Relaxed structures from a DFT study of interstitial F in amorphous InGaZnO4 of low density (4.75 g/cm³)

They can include metastable forms and reference structures, such as a clean host or a free molecule. Learned potentials proposed many of the starting structures, and made any amorphous part.

A periodic cell (FGa24In24O96Zn24, charge -1), relaxed in r2SCAN:
169
Lattice="13.8357 0 0 0 13.8357 0 0 0 13.8357" pbc="T T T"
O 8.596 8.582 0.155
O 5.305 11.471 0.203
O 6.996 5.225 0.279
O 13.285 10.263 0.273
In 2.9 7.344 0.403
O 11.78 7.91 0.586
Zn 1.386 10.524 0.572
O 3.064 9.538 0.682
O 10.235 11.284 0.687
O 0.882 7.514 0.783
Zn 8.73 4.602 0.916
Ga 8.667 10.282 0.999
O 9.81 6.12 1.29
In 11.532 9.817 1.35
O 8.787 2.801 1.563
Zn 8.053 13.403 1.639
O 13.298 5.411 1.728
Zn 5.81 5.57 1.667
O 4.184 6.703 1.852
O 7.598 11.426 1.939
Ga 5.78 11.8 1.937
Zn 11.619 6.297 2.004
Zn 8.591 7.546 1.974
O 6.096 13.606 2.136
O 9.595 9.271 2.465
Zn 0.679 6.645 2.611
O 1.252 10.836 2.556
O 7.085 6.699 2.698
O 4.783 4.378 3.023
O 8.815 0.393 3.229
Ga 8.485 2.255 3.237
O 4.616 11.251 3.201
O 12.109 10.423 3.253
Ga 3.879 5.92 3.511
Ga 2.827 10.987 3.49
O 6.684 2.287 3.584
Ga 13.83 9.933 3.554
Ga 5.975 0.595 3.738
O 11.243 6.936 3.814
O 0.209 8.129 3.791
O 2.166 6.29 4.06
O 4.418 1.329 4.323
In 10.348 10.013 4.325
Ga 5.113 3.153 4.375
Ga 6.656 6.992 4.434
O 3.135 9.384 4.359
F 13.525 4.964 4.624
O 6.517 8.793 4.669
O 9.214 3.078 4.771
Zn 4.93 9.851 4.772
O 2.39 12.3 4.767
Ga 8.626 13.258 4.781
Zn 9.771 6.923 4.922
Zn 12.769 6.954 4.919
O 8.878 11.455 4.887
O 4.971 6.425 4.95
O 8.123 6.061 5.234
O 6.829 13.557 5.197
Zn 3.285 0.113 5.263
In 1.798 8.251 5.413
O 0.387 10.181 5.402
O 1.724 1.318 5.526
O 3.651 3.741 5.571
O 9.282 8.733 5.597
O 13.398 13.089 5.646
O 12.436 2.101 5.722
Ga 8.097 4.271 5.678
Zn 1.65 5.359 5.697
O 9.97 0.143 5.824
O 6.323 3.851 5.765
Zn 10.431 2.048 5.901
In 7.617 10.04 5.866
Ga 0.996 11.879 5.857
Ga 0.024 1.01 6.052
Zn 12.99 3.894 6.181
O 11.299 10.695 6.156
O 5.796 10.974 6.167
O 0.414 6.894 6.297
In 11.439 12.68 6.343
Ga 2.47 2.684 6.499
O 11.674 7.969 6.53
In 4.94 5.135 6.724
Zn 12.796 9.614 6.699
Ga 5.932 12.723 6.652
O 1.07 3.894 6.909
O 4.337 13.545 6.91
O 11.694 5.062 6.984
O 2.998 5.82 7.306
O 2.631 8.882 7.254
O 8.704 4.225 7.448
In 10.016 8.737 7.658
O 1.2 11.744 7.653
In 12.778 6.771 7.849
O 5.63 6.895 7.777
O 10.569 2.41 7.876
O 7.979 9.644 7.944
O 0.068 1.111 7.955
O 3.045 1.936 8.066
Ga 10.504 4.241 8.126
O 7.084 12.779 8.113
Zn 12.075 1.463 8.178
O 11.794 13.301 8.312
O 8.947 7.097 8.369
In 3.717 7.556 8.356
O 13.506 9.057 8.417
Zn 1.465 9.918 8.404
O 5.322 3.885 8.513
In 7.332 3.62 8.841
In 1.717 5.003 8.786
In 3.593 13.736 8.826
In 7.051 7.881 8.885
In 0.231 13.101 8.902
O 10.811 10.117 9.101
Zn 7.919 11.151 9.094
O 13.654 5.488 9.228
Ga 3.997 2.89 9.31
O 3.845 11.625 9.261
O 11.615 7.468 9.549
Ga 7.711 13.738 9.544
O 7.449 1.714 9.681
O 10.727 4.784 9.847
Ga 12.292 9.2 9.845
In 11.091 12.064 9.844
O 2.525 6.718 9.922
O 4.976 8.549 9.878
O 9.057 12.553 9.985
Ga 4.913 10.418 10.064
O 13.216 11.697 10.138
O 1.94 13.422 10.058
O 4.586 1.375 10.191
O 2.807 3.94 10.204
O 7.725 4.939 10.341
In 9.333 6.366 10.284
O 1.83 9.63 10.309
O 6.659 10.715 10.481
In 12.427 5.983 10.849
O 7.749 7.775 10.865
In 2.346 11.581 10.988
Ga 6.155 1.482 11.131
Ga 1.768 7.952 11.075
O 6.664 13.554 11.154
Zn 3.23 5.216 11.601
Ga 4.995 7.628 11.599
O 12.419 9.466 11.628
O 5.108 5.817 11.66
O 0.234 7.187 11.843
O 4.245 10.954 11.778
O 11.36 12.528 11.894
O 10.505 6.396 11.999
In 6.897 4.652 12.198
O 3.248 8.017 12.239
Zn 7.652 9.023 12.306
In 13.106 11.349 12.253
In 6.342 11.87 12.261
O 6.568 2.567 12.479
O 12.64 4.665 12.466
Zn 10.758 4.425 12.552
O 1.281 11.642 12.746
O 5.733 8.796 12.825
O 9.086 3.758 12.863
O 8.111 10.968 12.891
In 9.621 12.453 12.897
O 2.314 5.437 13.248
Zn 13.255 8.413 13.205
Ga 4.378 9.966 13.379
Zn 8.327 2.086 13.574
In 0.285 5.59 13.649
Zn 10.112 7.371 13.556
O 8.533 0.153 13.707

A periodic cell (FGa24In24O96Zn24, charge -1), relaxed in HSE06:
169
Lattice="13.8357 0 0 0 13.8357 0 0 0 13.8357" pbc="T T T"
O 8.601 8.587 0.15
O 5.315 11.476 0.184
O 6.991 5.202 0.278
O 13.279 10.274 0.255
In 2.889 7.337 0.394
O 11.779 7.925 0.585
O 3.044 9.534 0.633
Zn 1.382 10.566 0.566
O 10.236 11.275 0.703
O 0.886 7.483 0.779
Zn 8.738 4.593 0.901
Ga 8.671 10.274 1.005
O 9.807 6.12 1.283
In 11.54 9.819 1.344
O 8.802 2.803 1.581
O 13.295 5.403 1.719
Zn 5.804 5.572 1.666
Zn 8.054 13.397 1.655
O 4.163 6.696 1.842
O 7.587 11.418 1.918
Ga 5.773 11.806 1.923
Zn 11.609 6.275 2.018
Zn 8.583 7.541 1.957
O 6.095 13.6 2.151
O 9.593 9.275 2.47
Zn 0.684 6.637 2.608
O 1.25 10.836 2.558
O 7.071 6.716 2.697
O 4.769 4.378 3.023
O 8.807 0.397 3.245
Ga 8.486 2.26 3.247
O 12.105 10.398 3.243
O 4.601 11.228 3.163
Ga 3.88 5.923 3.511
Ga 2.817 10.997 3.498
O 6.685 2.295 3.583
Ga 13.829 9.932 3.554
Ga 5.981 0.608 3.741
O 11.245 6.886 3.833
O 0.214 8.131 3.79
O 2.177 6.304 4.074
O 4.422 1.335 4.32
In 10.333 10.043 4.314
Ga 5.107 3.159 4.374
Ga 6.66 6.984 4.437
O 3.125 9.408 4.382
F 13.55 4.957 4.625
O 6.516 8.78 4.698
O 9.205 3.078 4.784
Zn 4.939 9.858 4.75
O 2.377 12.314 4.761
Ga 8.621 13.264 4.795
O 4.981 6.41 4.948
Zn 12.778 6.954 4.917
O 8.857 11.458 4.88
Zn 9.783 6.939 4.958
O 8.129 6.057 5.227
O 6.828 13.577 5.206
Zn 3.274 0.131 5.264
In 1.793 8.26 5.411
O 0.381 10.19 5.395
O 1.717 1.334 5.545
O 3.655 3.74 5.584
O 9.297 8.758 5.603
O 13.398 13.101 5.647
O 12.443 2.109 5.713
Ga 8.094 4.273 5.69
Zn 1.664 5.369 5.713
O 9.979 0.134 5.821
O 6.32 3.863 5.76
Zn 10.443 2.044 5.895
In 7.616 10.038 5.865
Ga 0.988 11.884 5.852
Ga 0.019 1.019 6.061
O 11.31 10.721 6.116
O 5.812 10.993 6.139
Zn 12.998 3.898 6.181
O 0.414 6.906 6.299
In 11.452 12.691 6.341
Ga 2.469 2.695 6.514
O 11.663 7.97 6.552
Ga 5.923 12.734 6.647
In 4.945 5.131 6.728
Zn 12.781 9.621 6.695
O 1.078 3.904 6.928
O 4.323 13.535 6.914
O 11.704 5.061 7.004
O 3.013 5.808 7.321
O 2.627 8.863 7.255
O 8.698 4.224 7.464
O 1.183 11.744 7.646
In 10.007 8.734 7.667
In 12.782 6.774 7.848
O 5.63 6.888 7.795
O 10.578 2.419 7.872
O 7.966 9.636 7.937
O 0.045 1.096 7.962
O 3.057 1.936 8.069
Ga 10.507 4.241 8.132
O 7.054 12.793 8.119
Zn 12.049 1.431 8.218
In 3.72 7.551 8.348
O 11.777 13.286 8.309
O 8.952 7.107 8.391
O 13.505 9.074 8.409
Zn 1.47 9.915 8.405
O 5.34 3.872 8.512
In 1.724 5.014 8.798
In 3.602 13.738 8.831
In 7.339 3.619 8.86
In 7.054 7.878 8.882
In 0.242 13.099 8.901
O 10.82 10.115 9.083
Zn 7.887 11.159 9.077
O 13.667 5.504 9.225
Ga 4.008 2.888 9.307
O 3.852 11.634 9.278
O 11.641 7.464 9.55
Ga 7.715 13.742 9.537
O 7.449 1.712 9.682
Ga 12.295 9.198 9.833
In 11.083 12.056 9.841
O 10.722 4.785 9.852
O 2.513 6.741 9.894
O 4.967 8.547 9.879
O 9.061 12.553 9.924
O 1.948 13.414 10.046
Ga 4.9 10.412 10.074
O 13.198 11.74 10.142
O 4.594 1.372 10.188
O 2.824 3.949 10.195
In 9.32 6.353 10.294
O 1.826 9.646 10.323
O 7.731 4.917 10.37
O 6.644 10.718 10.479
In 12.441 5.99 10.842
O 7.749 7.775 10.851
In 2.35 11.592 10.998
Ga 6.159 1.47 11.133
Ga 1.766 7.954 11.064
O 6.688 13.552 11.163
Zn 3.242 5.175 11.638
Ga 4.98 7.618 11.591
O 12.434 9.484 11.607
O 5.111 5.807 11.67
O 0.236 7.194 11.84
O 4.236 10.954 11.78
O 11.338 12.507 11.892
O 10.507 6.391 11.987
In 6.881 4.629 12.209
O 3.238 7.97 12.231
In 13.103 11.358 12.239
In 6.355 11.864 12.249
Zn 7.644 9.013 12.308
O 12.659 4.668 12.442
O 6.564 2.557 12.476
Zn 10.768 4.405 12.494
O 1.265 11.68 12.734
O 5.718 8.792 12.81
O 9.107 3.737 12.867
O 8.122 10.98 12.88
In 9.634 12.447 12.932
Zn 13.251 8.418 13.196
O 2.302 5.41 13.265
Ga 4.384 9.973 13.377
Zn 8.355 2.078 13.588
Zn 10.126 7.36 13.556
O 8.568 0.148 13.731
In 0.284 5.569 13.653
